Relaxed point defects in Ba2La2Se5 (Cmcm)

Each is one defect in a periodic cell, named by the atoms that it adds and removes. Nearby atoms may have rearranged, and its site needn't be the most stable one. Unless it was free, the lattice is the bulk crystal's, which may come from another functional.

Se in place of one Ba atom (Ba11La12Se31, charge +3, atomic moments summing to 0.6 μB), relaxed in r2SCAN+rVV10:
54
Lattice="-6.5821 -7.4816 0 6.5821 -7.4816 0 0 0 18.3903" pbc="T T T"
Ba 2.207 -7.496 0.014
Ba -2.149 -7.504 0.078
Se 0.007 -5.223 0.82
Se -4.347 -5.33 1.013
Se 4.374 -5.19 0.954
La -2.171 -3.392 1.801
La 2.105 -3.487 1.867
La 0.111 -11.012 2.094
Se 2.273 -9.161 2.746
Se 0.011 -1.601 2.744
Se -2.262 -9.267 3.397
Se -0.186 -12.445 4.594
Ba 4.273 -7.384 4.594
Ba -4.544 -7.151 4.594
Se -0.108 -6.336 4.591
Se 1.822 -5.038 4.595
Se -1.949 -4.921 4.595
Se -2.264 -9.27 5.79
Se 2.273 -9.16 6.443
Se 0.01 -1.6 6.446
La 0.111 -11.011 7.094
La 2.104 -3.486 7.323
La -2.171 -3.391 7.388
Se -4.347 -5.329 8.177
Se 4.374 -5.187 8.235
Se 0.006 -5.221 8.369
Ba -2.149 -7.504 9.111
Ba -0.023 -14.924 9.209
Ba 2.207 -7.493 9.174
Se 0 -9.763 9.943
Se -4.364 -9.689 10.019
Se 4.408 -9.696 10.154
La -2.177 -11.494 11.242
La 2.186 -11.501 11.251
La 0.028 -4.022 11.302
Se -2.183 -5.954 11.839
Se 0.013 -13.369 11.938
Se 2.218 -5.91 11.918
Se -2.18 -10.067 13.789
Se 2.191 -10.094 13.79
Ba -4.357 -7.685 13.789
Ba 0.015 -7.711 13.789
Ba 4.387 -7.714 13.789
Se 0.039 -2.55 13.79
Se 0.013 -13.37 15.642
Se -2.182 -5.954 15.739
Se 2.221 -5.913 15.66
La -2.176 -11.494 16.337
La 2.186 -11.502 16.329
La 0.033 -4.026 16.277
Se 4.41 -9.7 17.425
Se 0 -9.765 17.637
Se -4.363 -9.69 17.56
Ba -0.023 -14.926 18.371

Se in place of one Ba atom (Ba11La12Se31, charge +1, atomic moments summing to 0.6 μB), relaxed in r2SCAN+rVV10:
54
Lattice="-6.5821 -7.4816 0 6.5821 -7.4816 0 0 0 18.3903" pbc="T T T"
Ba 0.001 -14.93 0.003
Ba -2.171 -7.503 0.03
Ba 2.178 -7.502 0.022
Se 0.002 -5.208 0.766
Se -4.382 -5.26 0.914
Se 4.378 -5.256 0.917
La -2.183 -3.416 1.793
La 2.178 -3.423 1.814
La 0 -10.927 2.119
Se 2.288 -9.153 2.746
Se -0.005 -1.627 2.74
Se -2.296 -9.148 2.761
Se -0.018 -12.495 4.595
Ba -4.363 -7.353 4.594
Ba 4.326 -7.358 4.594
Se -0.061 -6.311 4.597
Se 1.852 -4.978 4.595
Se -1.939 -4.928 4.594
Se 2.289 -9.151 6.443
Se -2.296 -9.147 6.427
Se -0.004 -1.627 6.449
La 0.001 -10.925 7.07
La -2.183 -3.416 7.393
La 2.179 -3.422 7.376
Se -4.382 -5.259 8.275
Se 4.379 -5.255 8.272
Se 0.002 -5.208 8.421
Ba 0.001 -14.93 9.186
Ba -2.171 -7.503 9.159
Ba 2.179 -7.502 9.167
Se 0.005 -9.758 10.039
Se -4.39 -9.695 10.15
Se 4.403 -9.689 10.165
La -2.174 -11.517 11.245
La 2.184 -11.518 11.248
La 0.008 -4.041 11.307
Se 0.007 -13.405 11.942
Se -2.196 -5.937 11.924
Se 2.211 -5.935 11.929
Se -2.182 -10.098 13.789
Se 2.195 -10.098 13.79
Ba -4.364 -7.728 13.789
Ba 0.005 -7.748 13.789
Ba 4.38 -7.732 13.789
Se 0.012 -2.56 13.789
Se 0.007 -13.404 15.637
Se -2.197 -5.937 15.656
Se 2.211 -5.935 15.651
La -2.174 -11.516 16.334
La 2.184 -11.516 16.332
La 0.007 -4.042 16.27
Se -4.391 -9.696 17.429
Se 4.403 -9.688 17.413
Se 0.003 -9.758 17.541

Se in place of one Ba atom (Ba11La12Se31, charge +5, atomic moments summing to 0.6 μB), relaxed in r2SCAN+rVV10:
54
Lattice="-6.5821 -7.4816 0 6.5821 -7.4816 0 0 0 18.3903" pbc="T T T"
Ba -2.196 -7.47 0.075
Ba 2.163 -7.471 0.078
Se -0.019 -5.211 0.866
Se -4.362 -5.254 1.027
Se 4.328 -5.261 1.045
La 2.077 -3.451 1.899
La -2.119 -3.448 1.902
La -0.016 -11.1 2.068
Se -0.02 -1.56 2.751
Se -2.243 -9.294 3.402
Se 2.204 -9.283 3.4
Se -0.009 -12.399 4.598
Ba -4.487 -7.187 4.598
Ba 4.445 -7.171 4.597
Se -0.034 -6.413 4.598
Se -1.906 -5.034 4.597
Se 1.844 -5.037 4.597
Se -2.241 -9.294 5.793
Se 2.204 -9.282 5.796
Se -0.02 -1.559 6.444
La -0.015 -11.101 7.128
La -2.119 -3.448 7.293
La 2.078 -3.449 7.294
Se -4.361 -5.254 8.17
Se 4.328 -5.261 8.15
Se -0.018 -5.21 8.328
Ba -2.196 -7.469 9.12
Ba 2.163 -7.471 9.117
Ba -0.016 -14.931 9.234
Se -0.015 -9.743 9.836
Se -4.366 -9.693 10.005
Se 4.346 -9.693 10.007
La -2.194 -11.472 11.231
La 2.162 -11.461 11.233
La -0.01 -3.978 11.278
Se -2.21 -5.901 11.838
Se 2.188 -5.907 11.838
Se -0.011 -13.321 11.933
Se -2.18 -10.053 13.793
Se 2.168 -10.045 13.795
Ba -4.382 -7.633 13.793
Ba -0.01 -7.631 13.792
Ba 4.362 -7.631 13.793
Se -0.007 -2.52 13.793
Se -0.011 -13.322 15.652
Se -2.204 -5.905 15.746
Se 2.188 -5.906 15.748
La -0.009 -3.978 16.308
La -2.193 -11.472 16.355
La 2.17 -11.472 16.352
Se -4.366 -9.693 17.579
Se 4.346 -9.693 17.578
Se -0.011 -9.747 17.748
Ba -0.016 -14.931 18.351

Se in place of one Ba atom (Ba11La12Se31, charge -1, atomic moments summing to 0.6 μB), relaxed in r2SCAN+rVV10:
54
Lattice="-6.5821 -7.4816 0 6.5821 -7.4816 0 0 0 18.3903" pbc="T T T"
Ba -2.175 -7.531 0.014
Ba 2.212 -7.531 0.003
Se 0.018 -5.251 0.717
Se -4.383 -5.274 0.831
Se 4.417 -5.284 0.863
La -2.147 -3.532 1.98
La 2.195 -3.533 1.962
La 0.023 -10.947 2.118
Se -2.253 -9.169 2.691
Se 2.281 -9.141 2.676
Se 0.002 -1.577 2.689
Se 0.006 -12.529 4.597
Ba -4.37 -7.578 4.597
Ba 4.239 -7.339 4.597
Se 2.217 -4.816 4.599
Se -3.146 -4.644 4.597
Se -0.716 -4.575 4.598
Se -2.255 -9.169 6.504
Se 2.28 -9.141 6.519
Se 0 -1.576 6.505
La 0.022 -10.946 7.076
La -2.147 -3.532 7.215
La 2.192 -3.53 7.236
Se 4.416 -5.283 8.331
Se -4.384 -5.273 8.364
Se 0.016 -5.251 8.479
Ba -6.563 -7.5 9.23
Ba -2.175 -7.53 9.18
Ba 2.212 -7.53 9.191
Se 0.021 -9.765 10.086
Se 4.42 -9.748 10.144
Se -4.377 -9.734 10.171
La -2.171 -11.535 11.231
La 2.216 -11.54 11.238
La 0.021 -4.063 11.286
Se 0.019 -13.418 11.97
Se -2.183 -5.968 11.952
Se 2.232 -5.961 11.952
Se -2.157 -10.125 13.793
Se 2.217 -10.114 13.792
Ba -4.354 -7.777 13.793
Ba 0.025 -7.776 13.793
Ba 4.401 -7.761 13.792
Se 0.014 -2.59 13.793
Se 0.02 -13.417 15.615
Se -2.184 -5.967 15.633
Se 2.232 -5.961 15.633
La 2.215 -11.537 16.347
La 0.021 -4.063 16.3
La -2.171 -11.535 16.355
Se -4.377 -9.735 17.416
Se 4.42 -9.747 17.441
Se 0.02 -9.764 17.5
Ba -6.563 -7.5 18.355

Se in place of one La atom (Ba12La11Se31, charge +1), loosely relaxed in r2SCAN+rVV10:
54
Lattice="-6.5821 -7.4816 0 6.5821 -7.4816 0 0 0 18.3903" pbc="T T T"
Ba -2.191 -7.55 0.013
Ba 0.002 -14.936 0.065
Se -0.002 -5.318 0.937
Se -4.361 -5.287 0.976
Se 4.366 -5.31 1.029
La -2.185 -3.543 2.024
La 2.176 -3.55 2.033
Se -0.008 -10.883 2.091
Se -1.86 -9.375 2.702
Se 1.853 -9.365 2.691
Se 0 -1.591 2.792
Se -0.005 -12.124 4.344
Ba -0.006 -7.229 4.588
Ba -4.449 -7.095 4.648
Ba 4.432 -7.095 4.606
Se -2.176 -4.888 4.609
Se 2.157 -4.886 4.621
Se -2.234 -8.995 6.371
Se 2.219 -8.993 6.367
Se -0.011 -1.476 6.452
La -0.002 -10.839 7.129
La -2.19 -3.418 7.143
La 2.173 -3.418 7.152
Se -4.437 -5.222 8.167
Se 4.423 -5.211 8.18
Se -0.009 -5.199 8.288
Ba -0.007 -14.923 9.231
Ba -2.216 -7.432 9.155
Ba 2.208 -7.432 9.152
Se -0.003 -9.688 10.02
Se -4.379 -9.693 10.072
Se 4.375 -9.7 10.065
La -0.001 -3.991 11.231
La -2.194 -11.457 11.252
La 2.185 -11.456 11.251
Se -2.21 -5.885 11.913
Se 2.208 -5.889 11.911
Se -0.001 -13.343 11.954
Ba -0.001 -7.709 13.743
Se -2.182 -10.098 13.835
Se 2.184 -10.094 13.829
Ba -4.384 -7.731 13.788
Ba 4.384 -7.728 13.79
Se -0.001 -2.604 13.801
Se 0.001 -13.427 15.668
Se -2.173 -5.958 15.675
Se 2.182 -5.948 15.668
La 0 -4.026 16.348
La -2.192 -11.545 16.396
La 2.197 -11.546 16.392
Se -4.396 -9.764 17.563
Se 4.403 -9.755 17.553
Se 0 -9.859 17.655
Ba 2.18 -7.553 18.381

Se in place of one La atom (Ba12La11Se31, charge +3), loosely relaxed in r2SCAN+rVV10:
54
Lattice="-6.5821 -7.4816 0 6.5821 -7.4816 0 0 0 18.3903" pbc="T T T"
Ba 0.004 -0.032 0.154
Se 0.001 -5.336 0.975
Se 4.345 -5.46 1.141
Se -4.339 -5.43 1.077
La -2.273 -3.663 2.016
La 2.269 -3.668 2.027
Se -0.006 -10.832 2.094
Se -1.86 -9.397 2.699
Se 1.855 -9.388 2.685
Se 0.006 -1.609 3.401
Se -0.007 -12.049 4.404
Ba -0.002 -7.284 4.558
Ba 4.32 -6.847 4.63
Se -2.009 -4.815 4.63
Se 2.001 -4.806 4.646
Ba -4.338 -6.839 4.69
Se -0.011 -1.587 5.812
Se -2.255 -8.957 6.366
Se 2.247 -8.957 6.365
La -0.003 -10.782 7.127
La -2.28 -3.46 7.162
La 2.275 -3.459 7.177
Se -4.454 -5.281 8.033
Se 4.448 -5.257 8.081
Se -0.004 -5.106 8.284
Ba -0.005 -14.928 9.148
Ba -2.179 -7.408 9.164
Ba 2.178 -7.407 9.161
Se -4.381 -9.668 10.01
Se 0.007 -9.686 10.044
Se 4.382 -9.677 9.994
La 0.001 -3.968 11.239
La -2.191 -11.431 11.288
La 2.195 -11.427 11.298
Se 0.007 -13.382 11.852
Se -2.214 -5.855 11.907
Se 2.218 -5.856 11.906
Ba 0.001 -7.7 13.698
Ba -4.383 -7.735 13.765
Ba 4.388 -7.732 13.766
Se 0.002 -2.604 13.822
Se -2.174 -10.115 13.879
Se 2.182 -10.112 13.881
Se -2.168 -5.976 15.665
Se 2.184 -5.967 15.656
Se 0.002 -13.516 15.77
La -2.207 -11.6 16.402
La 2.216 -11.608 16.411
La 0.004 -4.06 16.352
Se 0.001 -9.975 17.731
Se -4.414 -9.815 17.676
Se 4.429 -9.806 17.671
Ba 2.145 -7.606 18.339
Ba -2.149 -7.604 18.361

Se in place of one La atom (Ba12La11Se31, charge -1), relaxed in r2SCAN+rVV10:
54
Lattice="-6.5821 -7.4816 0 6.5821 -7.4816 0 0 0 18.3903" pbc="T T T"
Ba 0.002 -14.812 0.11
Se -4.26 -5.279 0.785
Se 4.256 -5.279 0.794
Se -0.001 -5.241 0.865
La -2.238 -3.527 1.936
La 2.228 -3.528 1.95
Se -0.009 -1.614 2.735
Se -2.22 -9.023 2.769
Se 2.203 -9.021 2.762
Se -0.007 -10.318 3.351
Se -0.031 -12.427 4.621
Ba -4.376 -7.294 4.571
Ba 4.356 -7.313 4.562
Se -2.25 -4.878 4.567
Se 2.233 -4.888 4.573
Ba -0.01 -7.194 4.663
Se -0.008 -1.599 6.427
Se -2.248 -9.042 6.478
Se 2.228 -9.048 6.476
La -0.011 -10.88 7.138
La -2.195 -3.513 7.141
La 2.182 -3.515 7.139
Se -4.414 -5.276 8.246
Se -0.008 -5.326 8.252
Se 4.399 -5.272 8.258
Ba -2.224 -7.509 9.234
Ba 2.215 -7.511 9.228
Ba -0.005 -0.033 9.175
Se -4.408 -9.776 10.036
Se 4.407 -9.776 10.037
Se -0.002 -9.741 10.055
La -2.201 -11.534 11.212
La 2.198 -11.535 11.207
La 0.002 -4.064 11.254
Se 0.001 -13.427 11.918
Se -2.198 -5.935 11.943
Se 2.201 -5.939 11.938
Se -2.299 -10.141 13.723
Se 2.307 -10.138 13.715
Se 0.002 -2.577 13.747
Ba -4.384 -7.712 13.848
Ba 4.39 -7.707 13.848
Ba 0.004 -7.886 13.923
Se -2.17 -5.891 15.61
Se 2.178 -5.885 15.608
Se 0.005 -13.39 15.653
La 0.002 -3.99 16.323
La -2.19 -11.49 16.39
La 2.199 -11.485 16.379
Se 0.004 -9.509 16.924
Se -4.412 -9.668 17.474
Se 4.418 -9.661 17.464
Ba -2.128 -7.526 18.332
Ba 2.129 -7.526 18.33

Se in place of one La atom (Ba12La11Se31, charge -3), relaxed in r2SCAN+rVV10:
54
Lattice="-6.5821 -7.4816 0 6.5821 -7.4816 0 0 0 18.3903" pbc="T T T"
Ba 0.042 -14.817 0.004
Se -4.293 -5.204 0.652
Se 4.251 -5.263 0.773
Se -0.014 -5.168 0.775
La -2.307 -3.489 2.003
La 2.197 -3.363 1.967
Se 2.197 -9.068 2.624
Se -2.479 -8.86 2.71
Se -0.07 -1.556 2.677
Ba 4.26 -6.903 3.646
Se 0.502 -11.838 4.368
Ba -0.026 -7.534 4.395
Se -2.061 -4.982 4.547
Se 2.004 -4.873 4.503
Ba -4.447 -7.198 4.645
Se -0.597 -13.294 5.908
Se 0.12 -1.784 6.435
Se -2.178 -9.09 6.463
Se 2.26 -8.969 6.464
La -2.161 -3.454 7.018
La 2.255 -3.586 7.109
La 0.075 -10.87 7.228
Se 0.011 -5.259 8.345
Se -4.269 -5.221 8.337
Se 4.331 -5.167 8.617
Ba 0.023 -14.927 9.008
Ba -2.16 -7.493 9.183
Ba 2.218 -7.478 9.227
Se 4.44 -9.704 10.036
Se -4.374 -9.683 10.091
Se 0.027 -9.693 10.182
La 2.259 -11.508 11.189
La 0.03 -3.998 11.202
La -2.197 -11.482 11.309
Se 0.046 -13.42 11.855
Se -2.151 -5.918 11.917
Se 2.181 -5.905 11.977
Se 2.31 -10.08 13.687
Se 0.017 -2.542 13.734
Se -2.3 -10.047 13.792
Ba -4.388 -7.667 13.772
Ba 4.41 -7.688 13.799
Ba 0.016 -7.827 13.878
Se -0.007 -13.338 15.585
Se -2.18 -5.86 15.562
Se 2.206 -5.844 15.583
La 2.213 -11.438 16.334
La -0.006 -3.971 16.305
La -2.189 -11.449 16.381
Se -0.005 -9.474 16.878
Se -4.41 -9.637 17.399
Se 4.42 -9.612 17.375
Ba -2.138 -7.475 18.344
Ba 2.089 -7.518 18.292

Se in place of one La atom (Ba12La11Se31, charge -2, atomic moments summing to 0.6 μB), relaxed in r2SCAN+rVV10:
54
Lattice="-6.5821 -7.4816 0 6.5821 -7.4816 0 0 0 18.3903" pbc="T T T"
Ba -0.017 -14.94 0.027
Se -4.314 -5.366 0.716
Se 4.253 -5.413 0.828
Se -0.035 -5.343 0.881
La -2.302 -3.6 1.918
La 2.257 -3.548 1.995
Se 2.112 -9.179 2.637
Se -2.386 -9.014 2.681
Se -0.075 -1.71 2.662
Se 1.012 -11.32 4.248
Ba 4.196 -7.454 4.232
Ba -0.08 -7.386 4.298
Ba -4.427 -7.267 4.36
Se 2.146 -4.974 4.596
Se -2.217 -4.873 4.624
Se -0.334 -12.911 5.391
Se 0.03 -1.593 6.346
Se -2.194 -8.973 6.406
Se 2.309 -8.824 6.528
La 2.219 -3.452 7.083
La 0.075 -10.715 7.202
La -2.159 -3.371 7.154
Se -4.335 -5.091 8.339
Se 0.011 -5.136 8.351
Se 4.377 -5.055 8.427
Ba 0.005 -14.826 9.007
Ba -2.19 -7.386 9.154
Ba 2.226 -7.336 9.271
Se -4.402 -9.592 10.063
Se 0.029 -9.576 10.149
Se 4.431 -9.594 10.086
La -2.2 -11.397 11.245
La 2.233 -11.437 11.219
La 0.015 -3.926 11.255
Se 0.012 -13.346 11.836
Se -2.166 -5.856 11.899
Se 2.194 -5.799 11.992
Se 2.321 -10.101 13.749
Ba -4.399 -7.684 13.704
Ba 4.392 -7.675 13.729
Se -2.334 -10.113 13.807
Se -0.009 -2.55 13.811
Ba -0.007 -7.886 13.88
Se -0.024 -13.447 15.597
Se 2.172 -5.954 15.605
Se -2.203 -5.936 15.558
La -0.018 -4.075 16.331
La -2.213 -11.565 16.426
La 2.168 -11.55 16.361
Se -0.02 -9.579 16.882
Se -4.442 -9.793 17.475
Se 4.388 -9.771 17.46
Ba -2.172 -7.618 18.295
Ba 2.095 -7.615 18.313

Ba in place of one Se atom (Ba13La12Se29, charge +2), loosely relaxed in r2SCAN+rVV10:
54
Lattice="-6.5821 -7.4816 0 6.5821 -7.4816 0 0 0 18.3903" pbc="T T T"
Ba 2.301 -7.417 0.009
Ba -0.006 -0.019 -0.002
Se -4.438 -5.238 0.83
Se -0.014 -5.324 0.916
Se 4.481 -5.259 1.137
La 0.056 -10.709 1.31
La 2.093 -3.48 1.904
La -2.222 -3.532 1.977
Se 2.035 -9.169 2.737
Se -2.133 -9.12 2.717
Se -0.031 -1.61 2.742
Ba -1.286 -11.568 4.596
Ba 4.212 -7.71 4.594
Ba -4.333 -7.469 4.593
Ba -0.034 -7.157 4.593
Se -2.406 -4.897 4.598
Se 2.339 -4.902 4.596
Se -0.031 -1.608 6.449
Se 2.034 -9.166 6.453
Se -2.134 -9.118 6.473
La -2.223 -3.528 7.219
La 2.093 -3.479 7.289
La 0.055 -10.702 7.887
Se 4.482 -5.257 8.059
Se -0.015 -5.321 8.279
Se -4.439 -5.234 8.366
Ba -2.25 -7.426 9.246
Ba 2.301 -7.416 9.186
Ba -0.006 -0.018 9.196
Se -4.365 -9.747 10.078
Se 4.397 -9.749 10.078
Se 0.031 -9.496 10.449
La -2.213 -11.491 11.331
La 2.265 -11.5 11.334
La 0.007 -4.022 11.252
Se 0 -13.368 11.922
Se 2.229 -5.909 11.942
Se -2.173 -5.918 11.982
Se -2.231 -10.046 13.794
Se 2.268 -10.031 13.795
Ba -4.413 -7.711 13.796
Ba 0.032 -7.743 13.796
Ba 4.439 -7.711 13.796
Se 0.02 -2.611 13.794
Se -2.172 -5.917 15.606
Se 2.229 -5.908 15.646
Se 0.001 -13.367 15.667
La -2.213 -11.492 16.257
La 2.266 -11.5 16.255
La 0.007 -4.022 16.336
Se 0.031 -9.497 17.14
Se -4.365 -9.747 17.507
Se 4.398 -9.749 17.51
Ba -2.25 -7.427 18.338

Ba in place of one Se atom (Ba13La12Se29, charge +4), relaxed in r2SCAN+rVV10:
54
Lattice="-6.5821 -7.4816 0 6.5821 -7.4816 0 0 0 18.3903" pbc="T T T"
Se -4.46 -5.241 0.86
Se -0.012 -5.333 0.978
La 0.035 -10.699 1.227
Se 4.512 -5.278 1.215
La 2.119 -3.499 1.93
La -2.239 -3.55 1.978
Se 1.988 -9.205 2.734
Se -2.113 -9.109 2.685
Se -0.03 -1.605 2.748
Ba -1.165 -11.432 4.598
Ba 4.161 -7.774 4.597
Ba -4.295 -7.539 4.597
Ba -0.029 -7.053 4.597
Se -2.463 -4.9 4.598
Se 2.447 -4.91 4.598
Se -0.03 -1.604 6.447
Se 1.988 -9.205 6.461
Se -2.113 -9.108 6.51
La -2.239 -3.549 7.217
La 2.118 -3.498 7.265
La 0.035 -10.698 7.969
Se 4.512 -5.277 7.981
Se -0.012 -5.331 8.218
Se -4.461 -5.24 8.336
Ba 2.303 -7.43 9.203
Ba -0.01 -0.047 9.237
Ba -2.257 -7.44 9.276
Se -4.365 -9.777 10.046
Se 4.387 -9.77 10.047
Se 0.031 -9.474 10.506
La 0.002 -4.024 11.283
La -2.228 -11.481 11.382
La 2.271 -11.5 11.371
Se -0.005 -13.341 11.914
Se 2.22 -5.9 11.937
Se -2.17 -5.907 11.978
Se -2.252 -9.995 13.793
Se 2.276 -10.003 13.793
Ba -4.425 -7.68 13.793
Ba 0.032 -7.735 13.793
Ba 4.436 -7.698 13.792
Se 0.022 -2.586 13.793
Se -2.17 -5.908 15.607
Se 2.221 -5.901 15.648
Se -0.005 -13.341 15.671
La -2.227 -11.482 16.204
La 2.271 -11.501 16.215
La 0.002 -4.025 16.303
Se 0.03 -9.475 17.08
Se -4.365 -9.778 17.54
Se 4.387 -9.772 17.539
Ba -2.257 -7.441 18.31
Ba -0.009 -0.048 18.348
Ba 2.303 -7.431 18.383

Ba in place of one Se atom (Ba13La12Se29, charge +3, atomic moments summing to 0.3 μB), loosely relaxed in r2SCAN+rVV10:
54
Lattice="-6.5821 -7.4816 0 6.5821 -7.4816 0 0 0 18.3903" pbc="T T T"
Ba 2.297 -7.434 0.005
Se -4.433 -5.236 0.821
Se -0.008 -5.324 0.948
Se 4.48 -5.259 1.135
La 0.046 -10.714 1.311
La 2.122 -3.484 1.943
La -2.232 -3.537 1.986
Se 2.028 -9.18 2.736
Se -2.136 -9.093 2.679
Se -0.035 -1.655 2.731
Ba -1.233 -11.475 4.597
Ba 4.246 -7.7 4.597
Ba -4.403 -7.4 4.599
Ba -0.04 -7.11 4.598
Se -2.393 -4.886 4.598
Se 2.374 -4.925 4.598
Se 2.03 -9.18 6.46
Se -2.135 -9.093 6.517
Se -0.036 -1.656 6.465
La -2.232 -3.539 7.211
La 2.121 -3.484 7.254
La 0.047 -10.713 7.884
Se 4.48 -5.258 8.061
Se -0.007 -5.324 8.249
Se -4.434 -5.236 8.375
Ba 2.297 -7.435 9.191
Ba -0.007 -0.036 9.198
Ba -2.249 -7.446 9.253
Se -4.372 -9.768 10.061
Se 4.394 -9.756 10.065
Se 0.032 -9.507 10.452
La 0 -4.027 11.269
La -2.221 -11.49 11.355
La 2.27 -11.503 11.351
Se -0.002 -13.356 11.91
Se 2.221 -5.906 11.936
Se -2.171 -5.92 11.968
Se -2.238 -10.018 13.792
Se 2.269 -10.013 13.793
Ba -4.418 -7.697 13.792
Ba 0.028 -7.736 13.792
Ba 4.438 -7.706 13.791
Se 0.023 -2.599 13.793
Se -2.17 -5.92 15.617
Se 2.221 -5.907 15.649
Se -0.002 -13.356 15.674
La -2.221 -11.489 16.228
La 2.27 -11.503 16.235
La 0.001 -4.028 16.317
Se 0.032 -9.507 17.134
Se -4.372 -9.768 17.525
Se 4.394 -9.757 17.521
Ba -2.248 -7.446 18.332
Ba -0.007 -0.036 18.387

La in place of one Se atom (Ba12La13Se29, charge +1, atomic moments summing to 0.9 μB), loosely relaxed in r2SCAN+rVV10:
54
Lattice="-6.5821 -7.4816 0 6.5821 -7.4816 0 0 0 18.3903" pbc="T T T"
Ba -2.17 -7.425 0.063
Ba 2.169 -7.426 0.066
Se -0.003 -5.139 0.837
Se -4.394 -5.181 0.863
Se 4.39 -5.184 0.866
La -2.181 -3.407 2.042
La 2.177 -3.407 2.045
La -0.002 -10.909 2.068
Se -0.004 -1.49 2.725
Se -2.2 -9.035 2.777
Se 2.194 -9.037 2.78
Se -2.172 -4.896 4.533
Se 2.166 -4.901 4.533
Se -0.004 -12.375 4.585
Ba -0.004 -7.277 4.69
Ba -4.383 -7.232 4.696
Ba 4.378 -7.236 4.697
Se -2.172 -9.153 6.475
Se 2.162 -9.151 6.479
Se -0.002 -1.524 6.554
La -2.162 -3.522 7.104
La 2.155 -3.526 7.102
La -0.003 -11.064 7.17
Se -4.326 -5.389 8.204
Se 4.322 -5.387 8.208
Se -0.004 -5.343 8.274
Ba -2.15 -7.619 9.219
Ba 2.15 -7.618 9.228
Ba -0.001 -14.93 9.368
Se -4.456 -9.801 10.015
Se 4.456 -9.802 10.026
Se 0 -9.895 10.265
La -2.426 -11.628 11.037
La 2.42 -11.635 11.038
La 0.002 -4.118 11.226
Se -2.126 -6.071 11.979
Se 2.134 -6.068 11.987
La -0.003 -11.773 12.879
Se 0.006 -2.585 13.734
Se -2.236 -10.149 13.762
Se 2.234 -10.148 13.757
Ba -4.317 -7.762 13.874
Ba 4.324 -7.769 13.892
Ba 0.004 -7.659 13.942
Se 0.003 -13.337 15.487
Se -2.2 -5.874 15.688
Se 2.206 -5.873 15.693
La 0.001 -3.95 16.33
La -2.248 -11.441 16.448
La 2.251 -11.44 16.442
Se -4.392 -9.605 17.432
Se 4.395 -9.597 17.421
Se 0.002 -9.67 17.466
Ba 0.003 -14.891 18.371

La in place of one Se atom (Ba12La13Se29, charge +3, atomic moments summing to 0.8 μB), relaxed in r2SCAN+rVV10:
54
Lattice="-6.5821 -7.4816 0 6.5821 -7.4816 0 0 0 18.3903" pbc="T T T"
Ba 2.296 -7.457 0.025
Ba -0.019 -0.036 0.006
Se -4.373 -5.314 0.887
Se -0.015 -5.339 0.893
La 0.124 -10.873 1.615
Se 4.468 -5.388 1.551
La 2.076 -3.498 1.898
La -2.179 -3.551 2.009
Se -2.178 -9.11 2.722
Se 2.144 -9.154 2.756
Se -0.021 -1.618 2.756
La -1.867 -11.353 4.609
Ba 4.279 -7.582 4.582
Ba -4.469 -7.229 4.57
Ba -0.063 -7.238 4.581
Se -2.294 -4.9 4.611
Se 2.057 -4.874 4.603
Se 2.145 -9.128 6.443
Se -0.012 -1.591 6.428
Se -2.171 -9.087 6.467
La -2.174 -3.514 7.195
La 2.08 -3.469 7.295
La 0.127 -10.835 7.605
Se 4.481 -5.359 7.619
Se -4.365 -5.262 8.335
Se -0.007 -5.298 8.316
Ba -2.191 -7.466 9.248
Ba 6.577 -7.483 9.174
Ba 2.313 -7.413 9.161
Se -4.347 -9.727 10.081
Se 4.409 -9.719 10.078
Se 0.05 -9.6 10.263
La 2.266 -11.483 11.312
La 0.02 -4 11.259
La -2.184 -11.416 11.394
Se -0.015 -13.339 11.892
Se 2.267 -5.876 11.914
Se -2.156 -5.894 11.957
Se 2.212 -10.049 13.807
Se -2.199 -9.942 13.813
Ba 0.067 -7.673 13.773
Ba 4.425 -7.745 13.773
Ba -4.418 -7.64 13.776
Se 0.062 -2.59 13.8
Se -2.164 -5.919 15.62
Se -0.02 -13.368 15.682
Se 2.257 -5.908 15.667
La -2.192 -11.457 16.215
La 2.256 -11.514 16.285
La 0.012 -4.032 16.324
Se 0.041 -9.653 17.348
Se -4.361 -9.762 17.509
Se 4.4 -9.767 17.526
Ba -2.197 -7.506 18.32

La in place of one Se atom (Ba12La13Se29, charge +5), relaxed in r2SCAN+rVV10:
54
Lattice="-6.5821 -7.4816 0 6.5821 -7.4816 0 0 0 18.3903" pbc="T T T"
Ba 2.358 -7.431 0.024
Se 0.002 -5.359 0.941
Se -4.415 -5.277 0.853
La 0.097 -10.78 1.365
La 2.052 -3.489 1.822
Se 4.63 -5.45 1.892
La -2.222 -3.58 1.994
Se -2.15 -9.16 2.726
Se 2.033 -9.199 2.735
Se -0.008 -1.66 2.739
La -1.867 -11.431 4.598
Ba 4.225 -7.774 4.597
Ba -4.385 -7.465 4.597
Ba -0.057 -7.173 4.597
Se -2.413 -4.944 4.598
Se 2.055 -4.709 4.598
Se -2.149 -9.16 6.469
Se 2.033 -9.199 6.461
Se -0.007 -1.66 6.456
La -2.223 -3.579 7.201
Se 4.631 -5.45 7.302
La 2.053 -3.488 7.373
La 0.097 -10.779 7.83
Se 0.002 -5.357 8.255
Se -4.415 -5.276 8.343
Ba 2.358 -7.43 9.171
Ba -0.008 -0.038 9.2
Ba -2.216 -7.46 9.272
Se 4.416 -9.765 10.039
Se -4.334 -9.761 10.074
Se 0.056 -9.522 10.378
La 2.282 -11.48 11.339
La 0.008 -4.014 11.294
La -2.187 -11.375 11.507
Se -0.037 -13.316 11.87
Se 2.286 -5.865 11.898
Se -2.16 -5.893 11.962
Se 2.22 -10.015 13.793
Se -2.227 -9.781 13.795
Ba 4.434 -7.734 13.792
Ba -4.461 -7.563 13.792
Ba 0.099 -7.618 13.792
Se 0.083 -2.565 13.793
Se -2.16 -5.893 15.622
Se -0.037 -13.316 15.715
Se 2.286 -5.865 15.687
La -2.188 -11.376 16.083
La 2.282 -11.481 16.246
La 0.009 -4.015 16.292
Se 0.057 -9.523 17.208
Se -4.335 -9.761 17.512
Se 4.416 -9.766 17.547
Ba -2.215 -7.461 18.312
Ba -0.008 -0.038 18.385
